Relaxed point defects in TiW2B4 (Pmma)

Each is one defect in a periodic cell, named by the atoms that it adds and removes. Nearby atoms may have rearranged, and its site needn't be the most stable one. Unless it was free, the lattice is the bulk crystal's, which may come from another functional.

One interstitial H atom (B32HTi8W16), relaxed in r2SCAN with the lattice free:
57
Lattice="0 6.3534 0.0004 0 9.5294 -13.7601 -6.1337 12.7061 -13.76" pbc="T T T"
B -5.369 20.642 -24.379
B -5.37 23.823 -24.374
W -5.367 20.646 -21.865
W -5.366 23.821 -21.865
B -3.834 19.057 -21.159
B -3.834 22.233 -21.159
B -5.366 19.057 -20.122
B -5.367 22.234 -20.12
W -3.834 17.467 -19.412
W -3.834 20.646 -19.412
W -5.368 15.88 -17.642
W -2.3 15.88 -17.642
W -5.367 19.057 -17.641
W -2.3 19.057 -17.641
B -3.834 14.294 -16.905
B -3.834 17.464 -16.905
B -5.37 14.295 -15.955
B -2.297 14.295 -15.955
B -5.368 17.465 -15.952
B -2.299 17.465 -15.952
Ti -3.834 12.699 -15.135
Ti -0.769 12.705 -15.096
Ti -3.834 15.875 -15.105
Ti -0.764 15.882 -15.096
B -2.297 11.109 -14.196
B -5.387 14.316 -14.204
B -2.281 14.316 -14.204
B -5.37 17.462 -14.196
B -0.77 11.114 -13.328
H -3.834 12.909 -13.309
B -3.834 14.31 -13.329
B -0.764 14.291 -13.328
B -3.834 17.428 -13.331
Ti -5.393 12.7 -12.408
Ti -2.274 12.7 -12.408
Ti -5.37 15.875 -12.424
Ti -2.297 15.875 -12.424
B -3.834 11.107 -11.567
B -0.768 11.113 -11.568
B -0.766 14.29 -11.568
B -3.834 14.317 -11.547
B -2.298 11.113 -10.619
B -2.298 14.294 -10.614
W -3.834 9.532 -9.882
W -0.767 9.527 -9.878
W -3.834 12.703 -9.883
W -0.767 12.704 -9.878
W -2.301 7.938 -8.105
W -2.301 11.117 -8.104
B -0.767 6.351 -7.4
B -0.767 9.528 -7.4
B -2.3 6.351 -6.36
B -2.301 9.527 -6.361
W -0.767 4.763 -5.653
W -0.767 7.94 -5.653
B -0.766 4.763 -3.14
B -0.768 7.94 -3.14
